Relaxed surfaces of RuGe2 (C2/m)

Miller indices refer to the conventional cell with roughly a = 9.0 Å, b = 3.1 Å, c = 7.7 Å, beta = 119.0°. A slab's termination, or an adsorbate's site, needn't be the most stable one. Unless it was free, the lattice is the bulk crystal's, which may come from another functional.

A (111) slab (20 Ge and 10 Ru atoms), relaxed in PBEsol:
30
Lattice="4.7491 0 0 -2.253 7.8218 0 0 0 25.2178" pbc="T T F"
Ge -1.587 6.101 7.029
Ru 4.393 0.511 7.442
Ge 2.024 1.34 7.667
Ge -0.267 3.076 7.651
Ge 0.768 6.12 7.979
Ru 2.149 4.017 8.107
Ge 2.365 7.668 9.683
Ru 3.36 2.016 9.808
Ge 1.009 2.913 10.134
Ge -1.25 4.646 10.082
Ru 1.133 5.572 10.502
Ge -0.139 7.692 10.589
Ge 3.668 1.417 12.153
Ru 2.376 3.55 12.224
Ge 0.036 4.476 12.616
Ge 2.527 6.159 12.602
Ru 0.187 7.084 12.993
Ge 1.148 1.396 13.065
Ge 2.702 2.943 14.629
Ru 1.43 5.063 14.716
Ge -0.936 5.989 15.136
Ge 1.554 7.721 15.084
Ru 1.455 0.798 15.41
Ge 0.198 2.967 15.535
Ru 0.414 6.618 17.111
Ge 1.795 4.515 17.239
Ge 2.792 1.473 17.551
Ge -1.92 7.559 17.567
Ru 0.423 2.302 17.775
Ge -0.599 4.534 18.189

A (20-1) slab (16 Ge and 8 Ru atoms), relaxed in PBEsol:
24
Lattice="3.0676 0 0 1.5338 6.7144 0 0 0 30.6134" pbc="T T F"
Ge 3.068 0.949 7.275
Ge 1.533 3.951 7.333
Ru 3.068 5.821 8.262
Ru 1.534 1.854 9.189
Ge 3.068 3.729 9.614
Ge 1.534 6.647 10.043
Ge 1.534 1.653 11.694
Ge 3.068 4.537 11.928
Ru 1.534 6.394 12.613
Ru 3.067 2.467 13.563
Ge 1.534 4.33 14.156
Ge 1.534 0.504 14.481
Ge 3.068 2.208 16.132
Ge 1.534 5.097 16.457
Ru 1.534 0.245 17.051
Ru 1.534 3.033 18.001
Ge 3.068 4.889 18.686
Ge 3.068 1.059 18.919
Ge 1.534 2.779 20.57
Ge 3.068 5.698 21
Ru 3.068 0.858 21.424
Ru 3.067 3.606 22.351
Ge 1.534 1.763 23.338
Ge 1.534 5.475 23.281

A (10-1) slab (16 Ge and 8 Ru atoms), relaxed in PBEsol:
24
Lattice="3.0676 0 0 0 8.5187 0 0 0 27.9577" pbc="T T F"
Ge 0 2.423 7.384
Ge 0 5.915 7.909
Ru 1.534 4.154 8.57
Ru 1.534 1.39 9.18
Ge 0 7.96 9.28
Ge 0 3.051 10.286
Ge 1.534 5.409 10.713
Ge 1.534 0.378 11.433
Ru 0 7.03 11.899
Ru 0 4.177 12.562
Ge 1.534 2.26 12.981
Ge 1.534 5.838 13.73
Ge 0 8.156 14.227
Ge 0 3.216 14.976
Ru 1.534 1.299 15.396
Ru 1.534 6.964 16.059
Ge 0 5.098 16.524
Ge 0 0.067 17.244
Ge 1.534 2.424 17.672
Ge 1.534 6.035 18.678
Ru 0 4.085 18.778
Ru 0 1.322 19.388
Ge 1.534 8.079 20.048
Ge 1.534 3.052 20.574

A (110) slab (20 Ge and 10 Ru atoms), relaxed in PBEsol:
30
Lattice="4.7491 0 0 -1.2622 6.7707 0 0 0 28.1253" pbc="T T F"
Ge 0.77 1.135 7.404
Ge -0.548 4.066 7.807
Ru 3.184 1.794 8.051
Ge 1.803 3.737 8.648
Ru 3.184 6.026 8.847
Ge 0.834 6.669 9.373
Ge -0.224 1.601 10.111
Ru 2.151 2.313 10.793
Ge 3.383 4.573 10.76
Ge 0.863 4.238 11.622
Ru 2.103 6.549 11.647
Ge 1.027 0.477 12.307
Ge 3.519 2.08 12.936
Ru 1.177 2.793 13.634
Ge 2.406 5.103 13.633
Ru 2.377 0.269 14.492
Ge -0.114 4.729 14.492
Ge 0.034 0.981 15.189
Ge 2.527 2.585 15.819
Ru 0.189 3.283 16.478
Ge 1.428 5.594 16.503
Ru 1.403 0.748 17.332
Ge 3.658 5.259 17.365
Ge 3.777 1.461 18.015
Ge 1.457 3.163 18.752
Ru 3.856 3.806 19.278
Ge 0.488 6.095 19.477
Ru 0.37 1.268 20.074
Ge 2.84 5.766 20.319
Ge 2.784 1.926 20.721

A (001) slab (8 Ge and 4 Ru atoms), relaxed in PBEsol:
12
Lattice="3.0676 0 0 -1.5338 4.4946 0 0 0 27.2653" pbc="T T F"
Ge 1.534 2.098 7.53
Ru 0 0.737 9.023
Ge 0 3.281 9.565
Ge 1.534 1.349 11.019
Ru 1.534 3.862 11.632
Ge 0 3.019 13.393
Ge 0 0.666 13.873
Ru 0 4.317 15.633
Ge 1.534 2.335 16.246
Ge 0 0.403 17.701
Ru 0 2.948 18.243
Ge 1.534 1.586 19.735

A (100) slab (16 Ge and 8 Ru atoms), relaxed in PBEsol:
24
Lattice="3.0676 0 0 0 7.6158 0 0 0 28.5444" pbc="T T F"
Ge 0 4.267 7.286
Ge 1.534 1.177 7.456
Ru 1.534 6.162 7.731
Ru 0 2.379 9.143
Ge 0 7.413 9.16
Ge 1.534 4.485 9.562
Ge 1.534 1.955 11.111
Ru 0 4.109 11.549
Ge 0 6.723 11.472
Ru 1.534 0.237 13.081
Ge 1.534 5.259 13.121
Ge 0 2.366 13.455
Ge 0 7.435 15.09
Ge 1.534 4.543 15.424
Ru 1.534 1.949 15.464
Ru 0 5.693 16.996
Ge 0 3.079 17.072
Ge 1.534 0.231 17.433
Ge 1.534 5.317 18.982
Ge 0 2.388 19.384
Ru 0 7.422 19.402
Ru 1.534 3.639 20.813
Ge 1.534 1.009 21.088
Ge 0 5.535 21.259

A (11-1) slab (20 Ge and 10 Ru atoms), relaxed in PBEsol:
30
Lattice="4.7491 0 0 -0.2715 6.882 0 0 0 27.8634" pbc="T T F"
Ge 4.44 3.58 7.154
Ge 1.776 0.916 7.642
Ru 0.394 5.609 8.34
Ru 4.19 1.445 8.431
Ge 2.82 5.905 8.977
Ge 0.715 3.471 9.453
Ge 2.935 2.787 9.99
Ge 0.772 0.293 10.322
Ru 4.111 4.851 11.039
Ru 3.169 0.612 11.258
Ge 1.76 5.209 11.9
Ge 4.383 2.701 12.219
Ge 1.87 2.018 12.821
Ge 4.249 6.404 13.13
Ru 3.098 4.108 13.808
Ru 1.895 6.765 14.055
Ge 0.743 4.469 14.733
Ge 3.393 1.973 15.042
Ge 0.881 1.29 15.645
Ge 3.232 5.664 15.963
Ru 2.095 3.379 16.606
Ru 0.882 6.022 16.824
Ge 4.491 3.698 17.542
Ge 2.329 1.204 17.873
Ge 4.549 0.519 18.41
Ge 2.173 4.968 18.887
Ru 1.074 2.546 19.433
Ru -0.151 5.263 19.523
Ge 3.488 3.075 20.221
Ge 0.824 0.41 20.709

A (011) slab (32 Ge and 16 Ru atoms), relaxed in PBEsol:
48
Lattice="8.2104 0 0 -4.0337 8.0333 0 0 0 25.7695" pbc="T T F"
Ge 1.346 6.763 7.076
Ge -2.27 7.35 7.842
Ru -0.611 5.539 7.99
Ru 3.472 6.818 8.295
Ge 5.086 4.824 8.424
Ge 2.642 2.633 8.489
Ge 1.869 5.001 8.791
Ge -0.733 3.177 8.93
Ru 0.858 1.1 9.288
Ge 6.509 0.638 9.551
Ru 4.889 2.653 9.63
Ge -0.062 6.585 10.019
Ge 3.3 0.854 10.199
Ge -3.37 6.84 10.45
Ru -1.755 4.839 10.696
Ru 2.285 6.299 10.958
Ge 3.886 4.311 11.184
Ge 1.302 2.266 11.36
Ge 0.645 4.579 11.634
Ge 6.268 2.552 11.764
Ru 7.832 0.518 12.016
Ru 3.704 2.037 12.365
Ge 5.328 0.019 12.537
Ge -1.312 6.017 12.79
Ge 2.05 0.289 12.98
Ge 3.62 6.287 13.233
Ru 5.244 4.269 13.405
Ru 1.117 5.788 13.754
Ge 2.681 3.754 14.005
Ge 0.093 1.728 14.135
Ge -0.564 4.041 14.41
Ge 5.063 1.996 14.585
Ru 6.663 0.008 14.811
Ru 2.493 1.468 15.073
Ge 0.074 7.5 15.32
Ge -2.562 5.453 15.571
Ge -3.234 7.755 15.751
Ru 4.06 3.654 16.14
Ge 2.439 5.669 16.218
Ru -0.12 5.207 16.482
Ge 1.472 3.129 16.839
Ge 7.08 1.306 16.978
Ge 3.863 1.483 17.346
Ge 6.307 3.674 17.281
Ru 1.443 7.522 17.475
Ru 1.35 0.767 17.78
Ge -1.025 6.99 17.927
Ge 3.569 7.577 18.693

A (311) slab (24 Ge and 12 Ru atoms), relaxed in PBEsol:
36
Lattice="6.4323 0 0 0.3799 8.2016 0 0 0 24.3314" pbc="T T F"
Ru 0.913 7.339 7.374
Ge 6.416 1.567 7.509
Ge 2.477 5.492 7.632
Ge 6.352 5.012 7.695
Ge 2.332 0.556 8.317
Ru 1.568 3.29 8.511
Ru 4.698 0.548 9.029
Ge 4.004 2.992 9.001
Ge 4.126 6.236 9.378
Ge 6.692 6.923 9.591
Ge 6.488 1.976 10.139
Ru 5.803 4.546 10.172
Ru 2.501 1.677 10.727
Ge 1.849 4.277 10.752
Ge 1.937 7.514 11.234
Ge 4.556 8.154 11.327
Ge 4.265 3.218 11.815
Ru 3.626 5.792 11.86
Ru 0.309 2.951 12.471
Ge 6.103 5.526 12.516
Ge 5.812 0.589 13.005
Ge 1.998 1.229 13.097
Ge 2.086 4.466 13.58
Ru 1.435 7.066 13.605
Ru 4.565 4.197 14.16
Ge 3.88 6.767 14.193
Ge 3.676 1.821 14.74
Ge 6.242 2.507 14.954
Ge 6.364 5.751 15.331
Ru 5.669 8.196 15.303
Ru 2.367 5.454 15.82
Ge 1.604 8.187 16.014
Ge 4.016 3.732 16.637
Ge 1.458 3.251 16.7
Ge 3.952 7.177 16.822
Ru 3.023 1.404 16.958

A (112) slab (24 Ge and 12 Ru atoms), relaxed in PBEsol:
36
Lattice="4.7491 0 0 1.5053 9.6631 0 0 0 26.2349" pbc="T T F"
Ru 2.118 8.816 7.403
Ge 3.155 6.632 7.541
Ge 4.494 9.649 7.557
Ge 5.502 6.919 8.467
Ge 4.465 3.9 8.844
Ru 2.135 4.926 9.101
Ru 4.289 1.35 9.243
Ge 1.959 2.289 9.266
Ge 2.328 8.897 9.725
Ge 4.578 9.137 10.578
Ge 3.484 6.061 10.842
Ru 1.118 7.058 11.03
Ru 3.362 3.435 11.235
Ge 0.994 4.419 11.326
Ge 4.656 1.376 11.654
Ge 2.136 1.576 12.56
Ge 2.531 8.163 12.894
Ru 4.936 9.17 13.043
Ru 2.376 5.544 13.191
Ge 4.781 6.551 13.34
Ge 3.671 3.475 13.675
Ge 1.15 3.675 14.581
Ge 4.812 0.632 14.909
Ru 2.444 1.616 15
Ru 1.445 7.656 15.205
Ge 3.828 8.653 15.393
Ge 2.734 5.577 15.657
Ge 4.984 5.817 16.51
Ge 3.848 2.762 16.969
Ru 1.518 3.701 16.992
Ru 3.672 0.125 17.134
Ge 1.341 1.151 17.391
Ge 1.81 7.795 17.768
Ge 2.818 5.066 18.678
Ge 4.157 8.083 18.694
Ru 5.194 5.898 18.831

A (31-4) slab (28 Ge and 14 Ru atoms), relaxed in PBEsol:
42
Lattice="6.4323 0 0 -1.5123 8.927 0 0 0 25.1105" pbc="T T F"
Ru -1.024 7.581 7.531
Ge 3.06 8.322 7.473
Ge 0.403 3.33 7.778
Ge 5.288 5.256 7.894
Ge 1.988 0.48 8.153
Ru 6.052 1.165 8.468
Ge 2.619 3.95 8.691
Ge 0.843 6.834 8.947
Ru 3.261 6.238 8.987
Ge 4.251 2.323 9.673
Ge 4.795 8.108 9.886
Ru 2.302 8.782 9.945
Ge 0.458 2.404 10.411
Ru 1 4.796 10.444
Ge 4.979 5.421 10.635
Ge 2.098 0.885 11.395
Ge 2.558 6.709 11.41
Ru 0.097 7.354 11.522
Ru 5.201 3.357 11.984
Ge 4.701 0.948 12.052
Ge 2.736 3.993 12.114
Ge 0.37 5.306 12.996
Ru 4.337 5.942 13.126
Ge 4.836 8.351 13.059
Ru 3.008 1.944 13.588
Ge 0.547 2.589 13.701
Ge 1.007 8.413 13.716
Ge 4.559 3.878 14.476
Ru 2.105 4.503 14.667
Ge 2.647 6.895 14.7
Ru 0.804 0.517 15.165
Ge 4.743 1.191 15.224
Ge -1.146 6.976 15.437
Ru -0.156 3.06 16.124
Ge 2.262 2.465 16.164
Ge 0.487 5.349 16.42
Ru 3.486 8.134 16.642
Ge 1.118 8.818 16.958
Ge 4.25 4.043 17.216
Ge 2.702 5.969 17.332
Ge 0.045 0.977 17.637
Ru 4.13 1.718 17.579

A (31-2) slab (20 Ge and 10 Ru atoms), relaxed in PBEsol:
30
Lattice="6.4323 0 0 0.531 6.8668 0 0 0 24.2605" pbc="T T F"
Ge 5.171 3.698 7.415
Ge 0.785 5.153 7.883
Ru 1.666 0.304 8.083
Ge 4.515 6.636 8.16
Ru 3.153 4.55 8.329
Ge 6.407 1.93 8.575
Ge 2.553 2.358 9.037
Ru 6.343 6.744 9.901
Ge 4.845 4.588 10.07
Ru 0.845 3.964 10.191
Ge 2.379 6.085 10.22
Ge 4.095 1.489 10.777
Ge 0.322 1.82 11.307
Ru 4.17 6.207 12.007
Ge 2.597 3.995 12.074
Ge 6.639 5.615 12.186
Ru 5.065 3.402 12.253
Ge 1.95 0.923 12.953
Ge 4.609 1.254 13.484
Ge 0.425 3.524 14.041
Ru 1.958 5.646 14.07
Ge 4.39 5.022 14.19
Ru 2.893 2.866 14.36
Ge 6.151 0.385 15.223
Ge 2.297 0.813 15.686
Ru 6.082 5.06 15.931
Ge 4.721 2.974 16.1
Ru 0.606 2.439 16.177
Ge 2.018 4.456 16.378
Ge 4.065 5.911 16.845
